Relaxed point defects in CaZrO3 (Pnma)

Each is one defect in a periodic cell, named by the atoms that it adds and removes. Nearby atoms may have rearranged, and its site needn't be the most stable one. Unless it was free, the lattice is the bulk crystal's, which may come from another functional.

One O vacancy (Ca16O47Zr16), loosely relaxed in r2SCAN:
79
Lattice="0 0 11.1571 -5.7707 -8.013 5.5785 5.7707 -8.013 5.5785" pbc="T T T"
Zr -2.883 -4.01 2.797
Ca -0.315 -1.986 2.877
O 1.165 -3.526 3.887
O -1.72 -3.533 4.466
O -0.234 -6.01 4.968
Zr 5.766 -8.017 5.58
Zr 0.005 -4.005 5.566
Ca -2.581 -6.011 5.694
Ca 3.182 -6.009 5.664
O 0.25 -1.992 6.156
O -4.047 -7.559 6.691
O 1.725 -7.561 6.676
O 1.726 -4.456 6.677
O -1.157 -7.577 7.246
O -1.156 -4.435 7.248
O 4.6 -7.558 7.258
O -2.625 -10.015 7.758
O 3.111 -10.017 7.775
Ca 0.237 -6.008 8.307
Zr -2.882 -12.017 8.37
Ca -0.287 -10.024 8.429
Zr -2.888 -8.008 8.359
Zr 2.87 -8.01 8.367
Zr 2.873 -4.012 8.368
Ca -0.29 -2.001 8.428
O 2.63 -6.01 8.964
O 1.16 -11.565 9.478
O 1.156 -8.484 9.48
O -4.607 -8.419 9.458
O 1.155 -3.54 9.478
O -1.721 -11.548 10.049
O 4.045 -8.464 10.045
O -1.735 -8.441 10.055
O -1.738 -3.585 10.053
O -0.244 -14.023 10.563
O -0.205 -6.012 10.597
Ca -3.179 -10.007 11.087
Ca 2.586 -10.009 11.073
Zr -0.003 -12.017 11.158
Zr 0.001 -8.021 11.164
Ca -2.567 -6.01 11.236
Ca 3.174 -6.01 11.231
Zr -0.001 -4.002 11.163
O 0.236 -10.019 11.77
O 0.236 -2.003 11.767
O 1.722 -12.479 12.271
O 1.733 -7.564 12.264
O -4.045 -7.545 12.269
O 1.732 -4.457 12.264
O -1.169 -12.479 12.836
O -1.161 -7.557 12.844
O 4.62 -7.552 12.844
O -1.163 -4.466 12.844
O 3.146 -10.017 13.338
O -2.66 -10.017 13.354
Ca 0.278 -14.029 13.873
Zr 2.878 -12.026 13.937
Zr 2.891 -8.015 13.948
Ca 0.305 -6.012 13.855
Ca -0.317 -10.03 14.035
Zr -2.885 -8.011 13.954
O 2.648 -6.009 14.55
O -3.118 -6.01 14.561
O 1.166 -11.604 15.038
O 1.163 -8.49 15.043
O -4.614 -8.47 15.055
O -1.724 -11.569 15.624
O -1.723 -8.483 15.627
O 4.048 -8.487 15.629
O -0.268 -14.022 16.133
Zr 0.002 -16.011 16.739
Zr 0.003 -12.034 16.739
Ca -3.184 -10.026 16.652
Ca 2.592 -10.029 16.666
Zr 0.007 -8.015 16.725
O 0.249 -10.026 17.314
O 1.725 -12.488 17.849
O -1.152 -12.478 18.423
Ca 0.306 -14.022 19.454

One O vacancy (Ca16O47Zr16, charge -2, atomic moments summing to 1.2 μB), loosely relaxed in r2SCAN:
79
Lattice="0 0 11.1571 -5.7707 -8.013 5.5785 5.7707 -8.013 5.5785" pbc="T T T"
Zr -2.883 -4.039 2.815
Ca -0.305 -2.028 2.88
O 1.164 -3.555 3.899
O -1.736 -3.551 4.506
O -0.255 -6.002 5.003
Ca 3.193 -6.004 5.637
Zr -0.018 -4.002 5.618
Ca -2.571 -5.942 5.765
O 0.261 -1.995 6.192
O -4.039 -7.567 6.667
O 1.754 -7.571 6.669
O 1.718 -4.488 6.69
O 4.594 -7.598 7.235
O -1.132 -7.576 7.273
O -1.145 -4.402 7.278
O -2.624 -10.017 7.74
O 3.115 -10.031 7.837
Ca 0.255 -5.964 8.295
Ca -0.27 -10.073 8.364
Zr -2.873 -8.024 8.367
Zr 2.877 -8.002 8.388
Ca -0.366 -2.103 8.436
O -3.058 -6.05 8.896
O 2.633 -6.017 8.995
O 1.162 -11.557 9.498
O -4.607 -8.502 9.468
O 1.134 -8.483 9.458
O 1.178 -3.563 9.494
O -1.727 -11.569 10.047
O -1.741 -8.485 10.063
O 4.046 -8.493 10.054
O -1.702 -3.513 10.084
O -0.23 -14.033 10.531
O -0.277 -6.004 10.561
Ca -3.197 -10.043 11.058
Ca 2.573 -10.035 11.09
Zr 0.002 -12.022 11.174
Zr -5.765 -8.01 11.152
Zr -0.015 -8.005 11.153
Ca -2.643 -5.959 11.181
Zr -0.013 -4.003 11.168
Ca 3.264 -5.947 11.261
O 0.218 -10.007 11.752
O 0.237 -2.002 11.768
O 1.739 -7.533 12.216
O 1.735 -4.45 12.247
O 1.676 -12.482 12.286
O -4.04 -7.531 12.265
O -1.226 -12.551 12.774
O 4.61 -7.533 12.822
O -1.148 -7.56 12.862
O -1.133 -4.458 12.888
O -2.668 -10.018 13.324
O 3.085 -9.99 13.337
Ca 0.305 -14.063 13.828
Zr -2.873 -12.024 13.942
Zr 2.88 -8.017 13.914
Ca 0.321 -6.011 13.905
Ca -0.337 -9.951 14.027
Zr -2.898 -8.005 13.954
Zr 2.671 -11.96 14.125
O 2.664 -6.001 14.524
O -3.126 -6.033 14.623
O -4.615 -8.54 15.036
O 1.121 -8.348 14.999
O -1.662 -11.541 15.542
O -1.73 -8.496 15.631
O 4.057 -8.445 15.596
O -0.234 -14.072 16.101
Zr 0.185 -12.021 16.539
Ca -3.164 -10.069 16.638
Ca 2.65 -9.915 16.73
Zr -5.75 -8.014 16.704
Zr 0 -8.02 16.732
O 0.313 -9.999 17.272
O 1.716 -12.537 17.949
O -1.169 -12.448 18.396
Ca 0.282 -13.954 19.391
Zr -2.852 -12.021 19.497

One O vacancy (Ca16O47Zr16, charge -1, atomic moments summing to 0.7 μB), loosely relaxed in r2SCAN:
79
Lattice="0 0 11.1571 -5.7707 -8.013 5.5785 5.7707 -8.013 5.5785" pbc="T T T"
Ca -0.302 -2.023 2.873
O 1.156 -3.573 3.893
O -1.734 -3.552 4.489
O -0.247 -6.004 4.99
Ca 3.188 -5.998 5.645
Zr -0.014 -4.007 5.599
Ca -2.578 -5.985 5.69
O 0.249 -2.006 6.182
O -4.035 -7.564 6.67
O 1.737 -7.554 6.679
O 1.724 -4.466 6.687
O 4.602 -7.573 7.248
O -1.152 -7.562 7.279
O -1.164 -4.451 7.274
O -2.641 -10.011 7.759
O 3.126 -10.019 7.818
Ca 0.286 -5.994 8.293
Ca -0.291 -10.035 8.396
Zr -2.885 -8.012 8.368
Zr 2.885 -8.003 8.376
Ca -0.332 -2.032 8.44
O -3.126 -6.013 8.97
O 2.643 -6.006 8.983
O 1.155 -11.558 9.469
O -4.613 -8.493 9.461
O 1.139 -8.466 9.456
O 1.173 -3.538 9.482
O -1.733 -11.568 10.051
O -1.735 -8.474 10.058
O 4.039 -8.472 10.058
O -1.713 -3.543 10.064
O -0.239 -14.028 10.539
O -0.249 -6.006 10.559
Ca -3.191 -10.033 11.071
Ca 2.576 -10.023 11.08
Zr 0 -12.023 11.156
Zr -5.762 -8.013 11.151
Zr -0.004 -8.009 11.155
Ca -2.589 -5.994 11.228
Ca 3.236 -5.987 11.25
Zr -0.004 -4.001 11.158
O 0.229 -10.013 11.747
O 0.241 -1.998 11.762
O 1.743 -7.554 12.231
O 1.733 -4.458 12.249
O 1.707 -12.472 12.257
O -4.032 -7.556 12.257
O -1.197 -12.505 12.798
O 4.621 -7.581 12.849
O -1.148 -7.546 12.847
O -1.146 -4.46 12.861
O -2.65 -10.011 13.335
O 3.083 -10.019 13.345
Ca 0.29 -14.033 13.861
Zr -2.879 -12.016 13.944
Zr -2.88 -8.012 13.946
Zr 2.878 -8.017 13.937
Ca 0.313 -6.003 13.887
Zr 2.802 -11.996 14.012
Ca -0.304 -10.01 14.022
Zr -2.89 -4.02 13.952
O 2.658 -6.012 14.528
O -3.127 -6.02 14.572
O -4.619 -8.487 15.037
O 1.131 -8.418 15.017
O -1.685 -11.525 15.58
O -1.736 -8.465 15.637
O 4.048 -8.459 15.615
O -0.232 -14.061 16.14
Ca -3.178 -10.029 16.647
Zr 0.075 -12.02 16.65
Ca 2.62 -9.972 16.711
Zr -5.765 -8.01 16.724
Zr 0.001 -8.016 16.735
O 0.267 -10 17.288
O 1.74 -12.511 17.869
O -1.158 -12.466 18.415
Ca 0.297 -14.007 19.417
Zr -2.864 -12.02 19.503

One O vacancy (Ca16O47Zr16, charge +2), relaxed in HSE06:
79
Lattice="0 0 11.1571 -5.7707 -8.013 5.5785 5.7707 -8.013 5.5785" pbc="T T T"
Zr -2.87 -4.003 2.823
Ca -0.308 -1.972 2.891
O 1.189 -3.518 3.91
O -1.704 -3.53 4.472
O -0.22 -6.01 4.98
Zr 5.764 -8.007 5.589
Zr 0.003 -4.005 5.567
Ca -2.595 -6.011 5.671
Ca 3.159 -6.01 5.698
O 0.251 -1.991 6.144
O 1.686 -7.558 6.711
O 1.686 -4.46 6.71
O -4.091 -7.469 6.8
O 4.556 -7.56 7.223
O -1.233 -7.507 7.247
O -1.233 -4.509 7.246
O -2.624 -10.08 7.668
O 3.104 -10.015 7.812
Zr -2.868 -8.259 8.256
Ca 0.286 -6.008 8.276
Ca -0.199 -10.104 8.433
Zr 2.866 -8.003 8.363
Zr 2.867 -4.017 8.363
Ca -0.199 -1.919 8.432
O 2.642 -6.01 8.957
O 1.203 -11.583 9.538
O 1.167 -8.489 9.496
O -4.552 -8.315 9.46
O 1.167 -3.533 9.497
O -1.69 -11.536 10.011
O -1.761 -8.392 9.999
O 4.081 -8.429 10.016
O -1.76 -3.631 9.998
O -0.248 -14.024 10.572
O -0.274 -6.011 10.558
Ca 2.581 -9.935 10.969
Ca -3.148 -10.008 11.125
Zr -0.006 -12.028 11.169
Zr -0.005 -8.013 11.153
Ca 3.177 -6.01 11.218
Zr -0.005 -4.009 11.154
Ca -2.535 -6.011 11.455
O 0.222 -10.02 11.76
O 0.221 -2.002 11.759
O -4.055 -7.567 12.312
O 1.702 -7.547 12.278
O 1.702 -4.474 12.279
O 1.679 -12.57 12.382
O -1.216 -12.476 12.801
O -1.188 -7.551 12.817
O 4.607 -7.55 12.837
O -1.189 -4.472 12.817
O 3.145 -9.953 13.246
O -2.666 -10.019 13.391
Ca 0.153 -14.025 13.848
Zr 2.902 -11.774 13.835
Ca 0.263 -6.011 13.859
Ca -0.308 -10.046 14.048
Zr -2.871 -8.018 13.98
Zr 2.886 -7.957 13.96
Zr 2.886 -4.063 13.959
O -3.085 -6.01 14.532
O 2.636 -6.01 14.573
O 1.22 -11.713 15.041
O -4.57 -8.451 15.115
O 1.186 -8.499 15.066
O -1.69 -11.603 15.595
O -1.706 -8.488 15.632
O 4.079 -8.5 15.59
O -0.211 -14.022 16.147
Ca -3.191 -10.097 16.548
Zr 0.013 -16.005 16.748
Zr 0.013 -12.04 16.748
Ca 2.622 -10.028 16.703
Zr 0.004 -8.014 16.725
O 0.25 -10.027 17.302
O 1.716 -12.465 17.89
O -1.164 -12.482 18.415
Ca 0.309 -14.023 19.46

One O vacancy (Ca16O47Zr16, charge +1, atomic moments summing to 0.3 μB), relaxed in HSE06:
79
Lattice="0 0 11.1571 -5.7707 -8.013 5.5785 5.7707 -8.013 5.5785" pbc="T T T"
Zr -2.875 -4.01 2.805
Ca -0.303 -1.985 2.883
O 1.182 -3.532 3.905
O -1.706 -3.536 4.461
O -0.224 -6.01 4.978
Zr 5.765 -8.009 5.585
Zr 0.003 -4.006 5.569
Ca -2.593 -6.011 5.681
Ca 3.166 -6.01 5.684
O 0.243 -1.995 6.152
O 1.701 -7.563 6.701
O 1.7 -4.456 6.701
O -4.078 -7.513 6.753
O 4.576 -7.56 7.24
O -1.202 -7.54 7.238
O -1.202 -4.478 7.237
O -2.635 -10.036 7.729
O 3.108 -10.016 7.796
Zr -2.877 -8.147 8.31
Ca 0.264 -6.009 8.286
Ca -0.238 -10.069 8.437
Zr 2.872 -8.007 8.366
Zr 2.872 -4.013 8.366
Ca -0.238 -1.954 8.437
O 2.633 -6.01 8.956
O 1.188 -11.58 9.515
O 1.168 -8.487 9.493
O -4.581 -8.388 9.467
O 1.168 -3.534 9.493
O -1.703 -11.547 10.026
O -1.739 -8.426 10.024
O 4.065 -8.442 10.03
O -1.738 -3.597 10.023
O -0.248 -14.023 10.57
O -0.235 -6.011 10.573
Ca 2.588 -9.971 11.017
Ca -3.161 -10.012 11.107
Zr -0.005 -12.024 11.165
Zr -0.002 -8.016 11.156
Ca 3.169 -6.01 11.221
Zr -0.002 -4.005 11.156
Ca -2.563 -6.01 11.322
O 0.228 -10.021 11.758
O 0.227 -2.001 11.757
O 1.691 -12.525 12.334
O -4.053 -7.56 12.292
O 1.714 -7.561 12.277
O 1.714 -4.46 12.277
O -1.196 -12.476 12.817
O -1.18 -7.553 12.82
O 4.609 -7.563 12.839
O -1.181 -4.469 12.82
O 3.136 -9.997 13.308
O -2.662 -10.017 13.375
Ca 0.228 -14.025 13.857
Zr 2.893 -11.887 13.888
Ca 0.273 -6.011 13.857
Ca -0.303 -10.034 14.04
Zr -2.876 -8.011 13.962
Zr 2.886 -7.982 13.955
Zr 2.886 -4.038 13.956
O -3.101 -6.01 14.546
O 2.646 -6.01 14.554
O 1.191 -11.642 15.046
O -4.585 -8.454 15.091
O 1.18 -8.486 15.061
O -1.705 -11.59 15.608
O -1.707 -8.483 15.619
O 4.067 -8.488 15.604
O -0.23 -14.023 16.147
Ca -3.183 -10.061 16.597
Zr 0.007 -16.012 16.743
Zr 0.007 -12.034 16.743
Ca 2.61 -10.023 16.685
Zr 0.003 -8.014 16.726
O 0.243 -10.025 17.309
O 1.717 -12.472 17.87
O -1.162 -12.469 18.417
Ca 0.301 -14.023 19.457

One O vacancy (Ca16O47Zr16), relaxed in HSE06:
79
Lattice="0 0 11.1571 -5.7707 -8.013 5.5785 5.7707 -8.013 5.5785" pbc="T T T"
Zr -2.882 -4.01 2.799
Ca -0.301 -1.988 2.873
O 1.172 -3.539 3.894
O -1.714 -3.544 4.462
O -0.231 -6.009 4.984
Zr 0.006 -4.005 5.568
Ca -2.596 -6.013 5.691
Ca 3.17 -6.01 5.662
O 0.245 -1.992 6.143
O -4.053 -7.57 6.703
O 1.719 -7.571 6.684
O 1.719 -4.448 6.684
O -1.166 -7.59 7.243
O -1.165 -4.425 7.243
O 4.594 -7.571 7.251
O -2.628 -10.03 7.766
O 3.109 -10.018 7.785
Ca 0.223 -6.007 8.311
Ca -0.275 -10.028 8.425
Zr -2.886 -8.032 8.351
Zr 2.871 -8.012 8.367
Zr 2.872 -4.01 8.367
Ca -0.275 -1.997 8.424
O 2.632 -6.011 8.951
O 1.167 -11.576 9.488
O 1.158 -8.473 9.482
O -4.597 -8.41 9.461
O 1.159 -3.551 9.483
O -1.715 -11.561 10.043
O 4.055 -8.454 10.037
O -1.734 -8.432 10.044
O -1.733 -3.592 10.046
O -0.24 -14.024 10.576
O -0.205 -6.011 10.606
Ca -3.167 -10.011 11.091
Ca 2.6 -10.005 11.074
Zr -0.004 -12.019 11.16
Zr -0.001 -8.019 11.161
Ca -2.578 -6.009 11.25
Ca 3.16 -6.01 11.227
Zr -0.001 -4.002 11.163
O 0.232 -10.019 11.755
O 0.23 -2.003 11.753
O 1.718 -12.468 12.283
O -4.05 -7.558 12.278
O 1.725 -7.571 12.27
O 1.725 -4.449 12.271
O -1.178 -12.466 12.83
O -1.166 -7.569 12.839
O 4.615 -7.561 12.837
O -1.166 -4.454 12.839
O 3.145 -10.003 13.346
O -2.661 -10.016 13.365
Ca 0.251 -14.027 13.875
Zr 2.882 -12.002 13.93
Zr 2.89 -8.01 13.947
Ca 0.289 -6.012 13.861
Ca -0.301 -10.03 14.03
Zr -2.884 -8.011 13.955
O 2.649 -6.01 14.54
O -3.114 -6.011 14.552
O 1.176 -11.615 15.042
O 1.169 -8.477 15.05
O -4.606 -8.459 15.064
O -1.716 -11.578 15.616
O -1.716 -8.474 15.621
O 4.054 -8.473 15.622
O -0.263 -14.022 16.147
Zr 0.005 -16.01 16.739
Zr 0.005 -12.035 16.738
Ca -3.172 -10.027 16.653
Ca 2.603 -10.024 16.668
Zr 0.006 -8.015 16.726
Zr 5.767 -8.016 16.736
O 0.245 -10.027 17.302
O 1.719 -12.474 17.858
O -1.155 -12.47 18.415
Ca 0.295 -14.022 19.459
Zr -2.881 -12.023 19.526

One interstitial Na atom (Ca40NaO120Zr40, charge +1), relaxed in r2SCAN:
201
Lattice="5.7707 8.013 -11.1571 5.7707 -8.013 -11.1571 -11.5414 8.013 -5.5785" pbc="T T T"
O 3.122 6.013 -25.725
Ca -0.325 6.007 -25
O 1.16 4.471 -24.014
O 1.147 7.575 -24.019
O 4.038 4.466 -23.428
O -1.745 7.556 -23.403
Ca 2.585 6.013 -22.394
Ca 8.836 2.004 -22.263
Zr 0.012 4.004 -22.328
Zr 5.756 4.015 -22.317
Zr -0.012 8.016 -22.314
Ca -2.596 10.017 -22.237
O 0.238 6.015 -21.738
O 7.487 0.433 -21.204
O 1.734 3.557 -21.218
O 7.486 3.575 -21.204
O 1.726 8.47 -21.226
O 10.397 0.423 -20.563
O 4.612 3.546 -20.636
O -1.141 3.575 -20.643
O -1.156 8.46 -20.619
O -2.661 6.006 -20.098
O 3.129 6.014 -20.129
Ca 0.276 2.004 -19.588
Ca 6.056 2.004 -19.601
Ca 0.306 10.017 -19.606
Zr 8.63 -0.007 -19.507
Zr -2.854 4.004 -19.526
Zr 2.893 4.007 -19.535
Ca -0.294 6.028 -19.468
Zr -2.887 8.016 -19.51
Zr -2.887 12.018 -19.51
O -2.894 2.004 -18.957
O 2.644 2.004 -18.94
O 8.399 2.004 -18.933
O -3.139 10.017 -18.911
O 6.923 -0.47 -18.411
O -4.631 4.295 -18.388
O 1.178 4.504 -18.43
O 6.923 4.479 -18.411
O -4.607 7.506 -18.41
O 1.16 7.567 -18.429
O -4.606 12.528 -18.41
O 4.052 -0.455 -17.846
O -1.685 4.456 -17.828
O 4.052 4.463 -17.846
O -1.726 7.545 -17.834
Na -4.207 2.015 -17.361
O -0.091 2.004 -17.28
O 5.54 2.004 -17.325
O -0.237 10.017 -17.338
Ca 2.631 -2.029 -16.822
Ca 8.363 -2.006 -16.801
Ca -3.185 5.977 -16.826
Ca 2.63 6.036 -16.821
Zr 0.082 -0.058 -16.743
Zr 5.77 0 -16.729
Ca 3.181 2.004 -16.669
Zr 5.77 4.009 -16.728
Zr 0.081 4.065 -16.743
Zr -5.765 8.029 -16.744
Zr -0.001 8.016 -16.747
Zr -5.765 12.007 -16.744
Ca -2.578 10.017 -16.647
Ca -2.145 2 -16.368
O 0.284 -2.019 -16.117
O 6.013 -2.007 -16.134
O -5.533 6.015 -16.119
O 0.283 6.027 -16.117
O 6.013 6.015 -16.134
O -5.532 14.021 -16.121
O -4.031 0.498 -15.683
O -4.034 3.513 -15.68
O 7.492 -4.474 -15.61
O 1.773 0.435 -15.635
O 7.503 0.455 -15.621
O 1.772 3.573 -15.634
O 7.502 3.553 -15.621
O -4.047 8.481 -15.636
O 1.731 8.474 -15.645
O -4.047 11.553 -15.635
O -1.157 8.472 -15.058
O -1.158 11.562 -15.059
O -1.109 0.437 -15.038
O 4.63 0.453 -15.043
O -1.11 3.569 -15.039
O 4.63 3.555 -15.043
O 3.141 -2.006 -14.55
O -2.648 6.008 -14.568
O 3.141 6.014 -14.55
Zr 2.855 -3.995 -13.965
Zr -2.911 -0.02 -13.96
Ca -5.465 2.005 -14.018
Ca 0.361 2.004 -14.012
Ca 6.071 2.004 -14.048
Zr -2.911 4.028 -13.961
Zr -2.887 8.014 -13.958
Zr 2.855 8.003 -13.965
Ca -5.47 10.017 -14.027
Ca 0.287 10.017 -14.025
Zr -2.887 12.02 -13.958
Ca -0.309 -1.988 -13.862
Ca 5.487 -2.046 -13.876
Zr 2.913 -0.006 -13.941
Zr 2.913 4.015 -13.941
Ca -0.309 5.997 -13.862
Ca 5.486 6.055 -13.875
Ca -6.095 6.014 -13.841
O -3.098 2.004 -13.407
O 2.672 2.004 -13.354
O -3.117 10.017 -13.36
O 1.145 -3.55 -12.851
O -4.623 4.446 -12.861
O -4.611 7.551 -12.857
O 1.146 7.559 -12.851
O 1.167 -0.45 -12.842
O 1.168 4.459 -12.842
O 4.006 -3.493 -12.255
O 4.051 -0.461 -12.251
O -1.743 -0.449 -12.278
O -1.742 4.458 -12.278
O 4.051 4.47 -12.252
O 4.007 7.503 -12.256
O -7.496 7.558 -12.268
O -1.733 7.555 -12.27
O -7.496 12.477 -12.269
O -7.515 4.466 -12.246
O -6.015 2.004 -11.754
O -0.242 2.004 -11.772
O 5.54 2.004 -11.773
O -6.005 10.017 -11.761
O -0.219 10.017 -11.75
O 5.301 -6.008 -11.723
Ca 2.541 -1.961 -11.23
Zr -0.013 0.012 -11.168
Zr -5.782 4.005 -11.157
Zr -0.013 3.996 -11.168
Ca -3.186 6.008 -11.237
Ca 2.542 5.97 -11.23
Zr -5.758 8.017 -11.17
Zr -0.015 8.006 -11.16
Zr 5.639 -3.932 -11.109
Ca -2.596 2.004 -11.112
Ca 3.177 2.004 -11.08
Zr 5.642 7.944 -11.11
Ca -8.357 10.017 -11.082
Ca -2.593 10.017 -11.089
O 0.211 -1.995 -10.576
O -5.533 6.006 -10.581
O 0.212 6.003 -10.575
O 1.722 0.448 -10.06
O -4.045 3.55 -10.069
O 1.722 3.559 -10.059
O -4.036 8.463 -10.061
O -1.16 0.466 -9.484
O 4.614 0.461 -9.482
O -1.16 3.541 -9.484
O 4.614 3.548 -9.482
O -6.927 3.561 -9.462
O -6.912 8.447 -9.485
O -1.159 8.474 -9.478
O 4.625 -4.428 -9.406
O 3.114 -1.999 -8.967
O -2.642 6.007 -8.972
O 3.114 6.007 -8.967
O -8.432 6.016 -8.94
Zr -2.887 0.005 -8.386
Zr 2.887 0.006 -8.374
Ca 0.295 2.004 -8.447
Zr -2.887 4.002 -8.387
Zr 2.887 4.002 -8.373
Zr -8.625 8.018 -8.368
Zr -2.877 8.014 -8.378
Zr 2.858 -3.997 -8.35
Ca -0.3 -2 -8.3
Ca -6.065 5.992 -8.311
Ca -0.3 6.008 -8.3
O -3.12 2.004 -7.779
O 2.641 2.004 -7.773
O 1.161 -0.457 -7.265
O -4.611 4.453 -7.272
O 1.161 4.465 -7.264
O -4.593 7.516 -7.273
O -10.402 7.727 -7.234
O -1.713 -0.444 -6.702
O -7.496 4.477 -6.678
O -1.713 4.452 -6.702
O -7.456 7.567 -6.67
O -0.224 2.004 -6.155
Ca -8.955 6.044 -5.669
Ca 2.593 -1.998 -5.644
Zr 0.01 -0.007 -5.595
Zr -5.772 4.004 -5.59
Zr 0.01 4.015 -5.595
Ca -2.582 2.003 -5.514
O 1.722 0.468 -4.454
O -4.04 3.546 -4.487
O -1.172 0.438 -3.904
O -1.172 3.57 -3.904
Ca 0.198 2.003 -2.972
O -3.127 2.004 -2.219

One interstitial Li atom (Ca40LiO120Zr40, charge +1), relaxed in r2SCAN:
201
Lattice="5.7707 8.013 -11.1571 5.7707 -8.013 -11.1571 -11.5414 8.013 -5.5785" pbc="T T T"
O 3.107 6.018 -25.73
Ca -0.326 5.985 -24.986
O 1.155 4.451 -23.99
O 1.14 7.58 -24.045
O 4.036 4.475 -23.431
O -1.736 7.548 -23.422
Ca 2.582 6.017 -22.404
Zr -0.008 3.997 -22.303
Zr 5.761 4.007 -22.328
Zr -0.009 8.016 -22.325
Ca 8.932 2.003 -22.244
Ca -2.596 10.016 -22.243
O 0.224 6.01 -21.735
O 7.494 0.444 -21.221
O 1.716 3.545 -21.198
O 7.494 3.562 -21.221
O 1.728 8.462 -21.236
O 10.385 0.448 -20.612
O -1.185 3.526 -20.616
O 4.614 3.547 -20.641
O -1.158 8.456 -20.634
O -2.668 5.986 -20.078
O 3.133 6.013 -20.138
Ca 0.329 2.003 -19.605
Ca 6.062 2.003 -19.609
Ca 0.298 10.016 -19.61
Zr 8.637 -0.008 -19.524
Zr -2.895 3.987 -19.48
Zr 2.903 4.012 -19.533
Ca -0.304 6.018 -19.457
Zr -2.885 8.013 -19.518
Zr -2.885 12.02 -19.518
O 2.67 2.003 -18.939
O 8.41 2.003 -18.941
O -3.12 10.016 -18.926
O -3.203 2.003 -18.711
O 6.924 -0.462 -18.426
O -4.63 4.474 -18.388
O 1.184 4.501 -18.429
O 6.924 4.469 -18.426
O -4.61 7.552 -18.408
O 1.159 7.566 -18.431
O -4.609 12.481 -18.408
O 4.055 -0.463 -17.845
O -1.685 4.437 -17.829
O 4.055 4.471 -17.845
O -1.719 7.548 -17.842
O -0.078 2.003 -17.311
O 5.544 2.003 -17.328
O -0.237 10.016 -17.338
Li -4.311 2.004 -17.134
Ca 2.63 -2.033 -16.817
Ca 8.368 -2.006 -16.792
Ca -3.182 5.998 -16.842
Ca 2.629 6.04 -16.817
Zr 0.083 -0.048 -16.741
Zr 5.775 -0.002 -16.739
Ca 3.19 2.003 -16.667
Zr 5.775 4.009 -16.739
Zr 0.083 4.054 -16.742
Zr -5.768 8.031 -16.732
Zr 0.004 8.018 -16.745
Ca -2.581 10.016 -16.653
Zr -5.768 12.002 -16.732
Ca -2.187 2.003 -16.492
O 0.279 -2.017 -16.125
O 6.018 -2.008 -16.144
O -5.519 6.023 -16.09
O 0.279 6.024 -16.125
O 6.018 6.015 -16.144
O -5.519 14.01 -16.09
O -4.022 0.551 -15.749
O -4.022 3.456 -15.749
O 7.48 -4.498 -15.579
O 1.774 0.441 -15.633
O 7.509 0.444 -15.632
O 1.774 3.566 -15.633
O 7.509 3.562 -15.632
O -4.048 8.486 -15.63
O 1.73 8.48 -15.641
O -4.049 11.547 -15.629
O -1.121 0.449 -15.059
O -1.122 3.558 -15.059
O -1.161 8.467 -15.059
O -1.161 11.566 -15.059
O 4.636 0.444 -15.042
O 4.635 3.563 -15.042
O -2.663 6.002 -14.573
O 3.134 -2.007 -14.542
O 3.134 6.014 -14.542
Zr 2.863 -4.003 -13.961
Zr -2.908 -0.004 -13.988
Ca -5.482 2.003 -14.033
Ca 0.341 2.003 -14.02
Ca 6.075 2.003 -14.032
Zr -2.908 4.011 -13.988
Zr -2.891 8.014 -13.955
Zr 2.863 8.01 -13.961
Ca -5.471 10.016 -14.009
Ca 0.289 10.016 -14.028
Zr -2.891 12.019 -13.955
Ca -0.313 -1.993 -13.868
Ca 5.481 -1.998 -13.888
Zr 2.908 -0.005 -13.937
Zr 2.908 4.012 -13.937
Ca -0.313 6 -13.868
Ca 5.481 6.005 -13.888
Ca -6.096 6.034 -13.829
O -3.121 2.003 -13.408
O 2.669 2.003 -13.351
O -3.115 10.016 -13.358
O 1.143 -3.55 -12.859
O -4.63 4.44 -12.888
O 1.143 7.557 -12.859
O 1.161 -0.449 -12.849
O 1.162 4.456 -12.849
O -4.616 7.569 -12.833
O 4.015 -3.529 -12.253
O -1.748 -0.436 -12.302
O -1.748 4.443 -12.302
O -7.506 4.472 -12.265
O -1.735 7.546 -12.273
O 4.014 7.537 -12.253
O -7.505 7.564 -12.259
O -7.505 12.47 -12.259
O 4.051 -0.47 -12.249
O 4.052 4.477 -12.25
O 5.478 -6.009 -11.758
O -6.018 2.003 -11.759
O -0.241 2.003 -11.772
O 5.526 2.003 -11.76
O -0.247 10.016 -11.764
O -6.015 10.016 -11.747
Ca 2.546 -1.98 -11.238
Zr -0.016 0.006 -11.174
Zr -5.779 4.004 -11.168
Zr -0.016 4.001 -11.174
Ca -3.188 6.003 -11.247
Ca 2.546 5.988 -11.238
Zr -0.009 8.013 -11.17
Zr 5.686 -3.912 -11.131
Ca -2.598 2.003 -11.122
Ca 3.171 2.003 -11.074
Zr 5.686 7.919 -11.131
Zr -5.779 8.023 -11.146
Ca -8.371 10.016 -11.089
Ca -2.6 10.016 -11.086
O 0.213 -1.999 -10.582
O -5.546 6.01 -10.578
O 0.213 6.006 -10.582
O 1.715 0.446 -10.06
O -4.043 3.557 -10.078
O 1.715 3.561 -10.059
O -4.055 8.474 -10.041
O 4.614 -4.454 -9.455
O -1.163 0.462 -9.49
O 4.61 0.464 -9.47
O -1.163 3.545 -9.491
O 4.61 3.543 -9.471
O -6.929 3.564 -9.477
O -6.955 8.494 -9.459
O -1.157 8.472 -9.484
O 3.115 -1.999 -8.974
O -2.638 6.007 -8.981
O 3.115 6.006 -8.974
O -8.439 6.033 -8.921
Ca 0.288 2.003 -8.452
Zr 2.866 -3.999 -8.367
Zr -2.888 0.002 -8.388
Zr 2.879 0.004 -8.374
Zr -2.888 4.005 -8.388
Zr 2.879 4.002 -8.374
Zr -2.867 8.008 -8.376
Ca -0.294 -1.992 -8.301
Ca -6.074 6.002 -8.3
Ca -0.294 5.998 -8.301
Zr -8.666 8.033 -8.323
O -3.125 2.003 -7.789
O 2.635 2.003 -7.781
O 1.165 -0.456 -7.254
O -4.611 4.454 -7.274
O 1.165 4.463 -7.254
O -4.587 7.519 -7.272
O -10.401 7.546 -7.232
O -1.714 -0.438 -6.701
O -1.713 4.445 -6.701
O -7.489 4.473 -6.686
O -7.456 7.584 -6.671
O -0.222 2.003 -6.167
Ca -8.953 6.022 -5.685
Ca 2.597 -2 -5.635
Zr 0.008 0 -5.582
Zr -5.767 4.001 -5.588
Zr 0.008 4.007 -5.581
Ca -2.581 2.003 -5.52
O -4.041 3.54 -4.484
O 1.71 0.491 -4.422
O -1.175 0.445 -3.905
O -1.175 3.562 -3.905
Ca 0.23 2.003 -2.921
O -3.12 2.003 -2.195
